Relaxed structures from a DFT study of an N vacancy near the interface of Si3N4 on the polar faces of Al0.25Ga0.75N

They can include metastable forms and reference structures, such as a clean host or a free molecule. Learned potentials proposed many of the starting structures, and made any amorphous part.

A reaction's end (Al20Ga55H22N145Si50, charge +2), relaxed in HSE06:
292
Lattice="11.4786 0 0 -0.4415 11.4701 0 -0.3003 -0.2072 23.7841" pbc="T T T"
H 7.321 10.314 0.029
N 10.195 1.198 0.481
N 0.035 6.629 0.536
N 9.171 4.406 0.679
N 6.989 1.98 0.811
N 3.828 2.713 0.831
N 0.748 3.521 0.836
N 6.084 5.027 0.763
N 10.559 9.678 0.837
N 4.302 11.074 0.77
N 8.301 7.369 0.921
N 5.24 8.042 0.916
N 2.118 8.898 0.851
N 1.634 0.411 0.983
N 3.093 5.806 0.986
N 7.474 10.419 1.02
Ga 8.744 2.496 1.222
Al 0.403 1.68 1.346
Ga 10.136 7.851 1.319
Al 9.253 10.969 1.321
Ga 6.532 0.27 1.405
Ga 3.366 0.892 1.426
Ga 5.681 3.192 1.382
Ga 2.573 4.088 1.448
Ga 10.949 4.871 1.384
Ga 7.828 5.569 1.431
Al 4.762 6.268 1.446
Ga 1.779 7.05 1.367
Al 0.834 10.183 1.425
Ga 6.983 8.627 1.536
Ga 3.897 9.328 1.489
N 8.787 2.512 3.25
N 0.357 1.756 3.274
N 10.961 4.843 3.308
N 10.095 7.83 3.295
N 0.85 10.067 3.346
N 9.231 10.926 3.26
N 6.521 0.2 3.366
N 3.491 0.95 3.384
N 5.656 3.318 3.351
N 2.572 4.05 3.403
N 7.822 5.543 3.366
N 4.824 6.328 3.374
N 1.724 7.112 3.38
N 3.892 9.318 3.423
N 6.946 8.607 3.456
Ga 1.685 0.443 3.892
Ga 10.098 1.251 3.908
Ga 6.99 2.01 3.9
Ga 0.803 3.521 3.947
Ga 9.198 4.283 3.928
Al 3.038 5.826 3.895
Ga 10.546 9.618 3.925
Ga 7.438 10.429 3.94
Ga 3.9 2.752 3.972
Al 6.081 5.051 3.958
Ga -0.039 6.602 3.977
Ga 8.327 7.334 3.96
Al 5.209 8.074 4.003
Al 2.138 8.849 3.992
Ga 4.34 11.139 4.022
N 2.992 5.842 5.841
N 1.69 0.446 5.892
N 10.104 1.239 5.888
N 6.983 1.952 5.891
N 3.89 2.746 5.923
N 0.775 3.538 5.915
N 9.246 4.293 5.893
N 6.097 5.036 5.851
N 8.326 7.349 5.92
N 5.189 8.126 5.891
N 2.159 8.852 5.906
N 10.524 9.603 5.93
N 7.421 10.454 5.917
N -0.038 6.546 5.95
N 4.369 11.125 5.984
Ga 9.213 10.939 6.396
Al 6.542 0.214 6.516
Ga 3.457 0.962 6.541
Ga 0.4 1.738 6.525
Ga 8.746 2.499 6.475
Ga 5.661 3.252 6.513
Ga 2.571 4.051 6.5
Al 10.978 4.782 6.502
Ga 7.857 5.538 6.467
Ga 4.766 6.314 6.496
Al 1.722 7.092 6.472
Ga 6.963 8.641 6.478
Al 3.894 9.364 6.513
Ga 0.83 10.136 6.532
Ga 10.096 7.805 6.569
H 9.146 9.715 8.136
N 6.537 0.215 8.433
N 8.748 2.478 8.431
N 10.982 4.778 8.405
N 7.818 5.534 8.412
N 1.701 7.108 8.371
N 6.964 8.62 8.439
N 3.931 9.326 8.41
N 3.443 1.013 8.513
N 0.419 1.685 8.517
N 5.636 3.282 8.479
N 2.61 4.007 8.471
N 4.816 6.31 8.463
N 0.884 10.208 8.532
N 9.202 10.692 8.473
Ga 9.189 4.311 9.015
Al 6.091 5.027 9.046
Ga -0.059 6.593 8.979
Ga 8.308 7.318 8.977
Al 5.22 8.072 9.021
Ga 10.12 1.384 9.133
Ga 6.961 1.999 9.097
Al 3.908 2.769 9.097
Ga 0.861 3.53 9.133
Ga 3.014 5.811 9.086
Ga 2.185 8.844 9.124
Ga 4.304 11.133 9.066
Al 1.773 0.492 9.172
Ga 7.325 10.399 9.152
Ga 10.757 9.973 9.454
N 9.196 4.308 10.931
N 6.131 5.005 10.935
N -0.036 6.666 10.899
N 8.373 7.393 10.875
N 5.218 8.083 10.904
N 10.059 1.274 11.03
N 3.905 2.773 10.995
N 2.956 5.847 11.027
N 4.266 11.049 11.003
N 1.685 0.451 11.081
N 7.035 1.983 11.058
N 0.814 3.496 11.119
N 2.183 8.816 11.082
N 7.423 10.415 11.077
N 10.573 9.789 11.318
Ga 10.964 4.871 11.515
Ga 6.448 0.182 11.62
Al 8.772 2.586 11.58
Ga 5.667 3.237 11.644
Ga 7.864 5.619 11.572
Ga 4.779 6.27 11.562
Ga 10.099 7.893 11.62
Ga 6.984 8.581 11.565
Al 3.941 9.263 11.611
Ga 3.482 0.98 11.711
Al 0.361 1.706 11.656
Al 1.667 7.08 11.669
Ga 2.607 4.063 11.792
Ga 9.09 11.05 11.85
Ga 1.011 10.136 11.958
H 0.203 1.466 13.219
H 3.651 1.109 13.285
N 6.098 0.046 13.443
N 8.962 2.943 13.371
N 10.809 5.204 13.433
N 5.013 6.101 13.45
N 6.983 8.26 13.435
N 8.091 5.767 13.472
N 1.383 7.171 13.531
N 9.988 7.812 13.493
N 4.062 8.687 13.548
N 5.577 3.143 13.733
N 2.951 4.285 13.656
N 9.032 0.004 13.816
N 1.594 9.841 13.834
H 6.545 3.404 13.948
H -0.006 4.536 13.861
Si 9.167 4.567 13.92
Si 8.394 7.406 14.015
Si 5.489 7.609 14.045
H 4.266 9.614 13.953
Si -0.213 6.842 14.123
Si 4.549 4.656 14.225
H 0.46 2.643 14.317
Si 2.391 8.339 14.323
H 9.329 10.99 14.387
Si 5.627 1.371 14.491
Si 6.958 11.206 14.507
Si 8.855 1.746 14.582
N 0.557 3.403 14.995
Si 2.178 3.912 15.129
Si 0.905 10.612 15.129
N 7.283 1.402 15.162
N 1.533 0.813 15.38
N 10.678 10.658 15.529
N 9.212 4.316 15.581
N 3.379 2.752 15.701
N 5.689 7.662 15.749
N 8.46 7.852 15.711
N 4.669 0.487 15.777
N 10.117 1.845 15.763
N 6.59 10.183 15.789
N 4.699 4.846 15.949
N -0.391 6.789 15.863
Si 10.628 3.467 16.027
N 2.809 8.046 16.001
Si -0.088 0.812 16.149
Si 3.03 1.194 16.149
H 9.024 5.092 16.201
N 1.943 5.262 16.248
Si 7.034 8.593 16.299
Si 4.373 7.934 16.749
Si 9.801 7.581 16.753
N 1.28 10.018 16.75
Si 5.27 10.872 16.79
H 6.429 2.08 16.949
Si 4.534 3.355 16.851
Si 0.489 5.754 17.011
Si 3.433 5.404 17.06
Si -0.372 10.198 17.154
N 4.238 9.581 17.371
N 11.069 4.22 17.467
Si 2.507 9.163 17.455
N 5.687 2.372 17.589
H 6.809 6.053 17.698
N 2.587 1.369 17.787
N 10.29 8.915 17.787
N -0.144 0.315 17.861
N 9.4 6.428 17.941
N 6.838 0.127 18.035
N 4.049 6.711 17.952
N 7.076 8.774 18.008
N 3.489 4.014 18.059
H 2.035 0.63 18.194
N 0.6 6.754 18.438
H 8.727 2.151 18.568
Si 7.928 5.995 18.654
Si 7.363 10.367 18.736
Si 2.674 2.738 18.802
Si 10.061 3.894 18.91
Si 5.895 1.286 19.019
N 9.654 2.213 18.975
N 8.356 4.432 19.203
Si 10.566 6.517 19.23
N 2.108 8.848 19.185
Si 10.361 0.687 19.278
N 8.974 10.676 19.351
Si 10.102 9.3 19.49
Si 6.498 8.127 19.572
Si 4.27 6.283 19.676
N 4.978 -0.066 19.814
N 1.305 3.034 19.832
Si 1.6 7.269 19.788
N 10.934 4.983 19.933
N 3.824 2.292 19.972
N 5.42 4.909 20.032
N 2.56 5.865 20.125
N 7.494 6.863 20.102
N 4.89 7.929 20.121
N 6.4 2.487 20.233
N 9.891 7.777 20.17
N 6.638 9.755 20.173
Si 7.103 4.059 20.296
N 2.136 0.322 20.356
N -0.029 9.891 20.435
Si 1.715 10.066 20.424
Si 1.128 4.663 20.47
Si 4.895 3.369 20.615
Si 3.769 0.732 20.654
Si 4.78 9.739 20.654
Si 1.126 1.6 20.906
N 10.987 0.936 20.999
H -0.387 10.702 20.953
Si 8.687 7.376 21.321
H 0.145 8.224 21.348
N 0.692 7.365 21.399
N 3.136 9.889 21.52
Si 7.258 10.089 21.771
N 8.372 0.273 22.021
N 7.342 4.328 22.037
N 0.772 4.828 22.186
N 9.541 6.03 22.216
N 8.195 8.74 22.187
H 7.561 0.833 22.301
N 4.062 0.94 22.333
N 4.502 3.644 22.27
N 5.528 10.146 22.259
Si 9.808 1.252 22.367
N 1.661 2.292 22.4
N 10.103 3.031 22.387
H 5.452 6.145 22.397
Si -0.172 6.238 22.485
Si 8.953 4.406 22.684
Si 5.756 4.754 22.786
Si 4.047 10.826 22.799
Si 3.416 2.411 22.891
Si 0.363 3.348 22.892
H 1.883 8.683 23.615
H 10.211 9.458 23.599
H 7.947 7.33 23.695
H 4.972 7.889 23.68
